Relaxed point defects in Ti3TaN4 (Pm-3m)

Each is one defect in a periodic cell, named by the atoms that it adds and removes. Nearby atoms may have rearranged, and its site needn't be the most stable one. Unless it was free, the lattice is the bulk crystal's, which may come from another functional.

One interstitial H atom (HN32Ta8Ti24), relaxed in r2SCAN with the lattice free:
65
Lattice="8.5802 0.0091 -0.0091 0.0091 8.5802 0.0091 8.5802 8.5985 8.5802" pbc="T T T"
N 2.106 2.2 2.088
Ti 4.5 2.209 2.078
N 6.474 2.164 2.124
Ti 8.487 2.167 2.121
N 4.303 4.304 2.13
Ti 6.461 4.322 2.14
N 8.599 4.297 2.133
Ti 2.148 4.399 2.13
N 2.151 6.412 2.133
Ti 4.316 6.435 2.137
Ti 8.573 6.435 2.14
N 6.442 6.453 2.132
Ti 2.106 8.386 2.087
N 4.284 8.612 2.128
Ti 6.46 8.579 2.137
N 8.591 8.592 2.13
H 2.709 10.186 2.691
Ta 4.297 4.312 4.278
N 6.439 4.311 4.273
Ta 8.583 4.312 4.274
N 10.729 4.313 4.276
Ti 10.736 6.444 4.288
N 4.293 6.455 4.275
Ti 6.431 6.464 4.272
N 8.584 6.456 4.273
Ta 4.302 8.593 4.283
N 6.44 8.602 4.275
Ta 8.583 8.599 4.278
N 10.727 8.621 4.256
N 4.284 10.748 4.265
Ti 6.46 10.739 4.297
N 8.591 10.747 4.285
Ti 10.686 10.799 4.482
N 6.438 6.457 6.42
Ti 8.585 6.465 6.411
N 10.731 6.462 6.414
Ti 12.871 6.473 6.403
Ti 6.431 8.605 6.412
N 8.584 8.603 6.421
Ti 10.736 8.589 6.432
N 12.873 8.611 6.413
N 6.442 10.745 6.424
Ti 8.573 10.737 6.442
Ti 12.896 10.748 6.432
Ti 6.439 12.89 6.42
N 8.593 12.892 6.432
Ti 10.747 12.911 6.442
N 12.881 12.901 6.421
N 10.732 10.753 6.456
Ti 15.041 10.746 8.545
Ti 10.729 10.756 8.468
Ta 8.583 8.602 8.565
N 10.729 8.601 8.563
Ta 12.877 8.608 8.555
N 15.019 8.612 8.556
N 8.599 10.744 8.58
N 12.884 10.756 8.563
Ta 8.597 12.888 8.579
N 10.74 12.886 8.58
Ta 12.882 12.901 8.565
N 15.031 12.901 8.565
N 8.593 15.034 8.574
Ti 10.747 15.024 8.555
N 12.881 15.045 8.566
Ti 15.019 15.055 8.567

One N vacancy (N35Ta9Ti27), relaxed in r2SCAN:
71
Lattice="0 -4.2803 -8.5606 -8.5606 0 4.2803 -4.2803 8.5606 0" pbc="T T T"
N -2.142 -0.003 -8.557
Ti -4.282 -2.137 -6.419
N -2.142 -2.139 -6.421
Ti -6.418 -0.01 -6.413
N -4.28 0 -6.42
Ti -2.142 0.01 -6.428
N -6.419 2.139 -6.42
Ti -4.279 2.137 -6.422
Ti -6.42 4.28 -6.42
N -4.284 4.278 -6.419
Ti -2.16 -2.154 -4.276
N -8.556 -2.134 -4.281
Ti -6.424 -2.141 -4.278
N -4.286 -2.141 -4.28
N -0.008 -2.141 -4.28
Ta -8.561 0 -4.28
N -6.418 0.003 -4.284
Ta -4.278 -0.009 -4.273
N -2.135 -0.005 -4.282
Ti -10.697 2.141 -4.283
N -8.565 2.134 -4.279
N -4.296 2.137 -4.283
Ti -2.151 2.139 -4.287
Ti -6.446 2.169 -4.276
Ta -12.807 4.284 -4.278
Ta -8.594 4.276 -4.282
N -6.426 4.285 -4.281
Ta -4.25 4.275 -4.296
Ti -6.413 -0.014 -2.16
N -4.287 4.281 -2.151
Ti -8.565 -2.141 -2.142
N -6.418 -2.137 -2.137
Ti -4.271 -2.138 -2.142
N -8.558 0 -2.136
N -4.274 -0.001 -2.129
Ti -2.125 0.002 -2.136
N -10.702 2.139 -2.139
Ti -8.566 2.142 -2.14
N -6.427 2.136 -2.139
Ti -4.28 2.14 -2.14
N -2.133 2.145 -2.141
Ti -10.707 4.283 -2.136
N -8.568 4.282 -2.141
Ti -6.435 4.278 -2.144
N -6.42 6.42 -2.14
Ti -4.29 6.418 -2.138
Ta -8.553 0.004 0.012
N -6.427 0.001 0
Ta -4.311 0.005 0.015
N -2.134 -0.005 0
N -8.561 2.14 0
Ti -6.409 2.142 0.007
N -4.264 2.143 0.003
Ti -2.115 2.111 -0.004
N -10.694 4.28 0
Ta -8.568 4.276 -0.012
N -6.426 4.286 0.002
Ta -4.282 4.289 -0.007
Ti -10.701 6.42 0
N -8.553 6.422 0
Ti -6.401 6.435 -0.004
N -4.275 6.422 0
N -8.553 -0.002 2.141
Ti -6.414 -0.002 2.136
N -4.276 0.002 2.138
Ti -8.555 2.139 2.14
N -6.419 2.141 2.139
N -8.563 4.28 2.136
N -10.703 6.417 2.137
Ti -8.556 6.421 2.142
Ti -10.708 4.294 2.16
